Relaxed crystal structures

V2Rh5Ge (Pbam), relaxed in r2SCAN:
{"group": "Pbam", "cell": {"a": 5.348, "b": 10.474, "c": 3.891}, "sites": [["V", "4g", 0.1775, 0.1423, 0], ["Rh", "2b", 0, 0, 0.5], ["Rh", "4g", 0.1941, 0.3907, 0], ["Rh", "4h", 0.0651, 0.7439, 0.5], ["Ge", "2d", 0, 0.5, 0.5]]}

V6AuAl (Pm-3), relaxed in r2SCAN:
{"group": "Pm-3", "cell": {"a": 4.85}, "sites": [["V", "6f", 0.2521, 0, 0.5], ["Au", "1a", 0, 0, 0], ["Al", "1b", 0.5, 0.5, 0.5]]}

V2Ru3Be (P4/mmm), relaxed in r2SCAN:
{"group": "P4/mmm", "cell": {"a": 2.947, "c": 8.633}, "sites": [["V", "2g", 0, 0, 0.1821], ["Ru", "1c", 0.5, 0.5, 0], ["Ru", "2h", 0.5, 0.5, 0.3415], ["Be", "1b", 0, 0, 0.5]]}

V2Ru3Be (P-3m1), relaxed in r2SCAN:
{"group": "P-3m1", "cell": {"a": 4.127, "c": 5.092}, "sites": [["Be", "1a", 0, 0, 0], ["V", "2d", "1/3", "2/3", 0.3165], ["Ru", "1b", 0, 0, 0.5], ["Ru", "2d", "1/3", "2/3", 0.8328]]}

V2Rh5Ge (P4/mmm), relaxed in r2SCAN:
{"group": "P4/mmm", "cell": {"a": 3.835, "c": 7.373}, "sites": [["V", "1a", 0, 0, 0], ["Rh", "1c", 0.5, 0.5, 0], ["Rh", "4i", 0, 0.5, 0.2546], ["Ge", "1b", 0, 0, 0.5], ["V", "1d", 0.5, 0.5, 0.5]]}
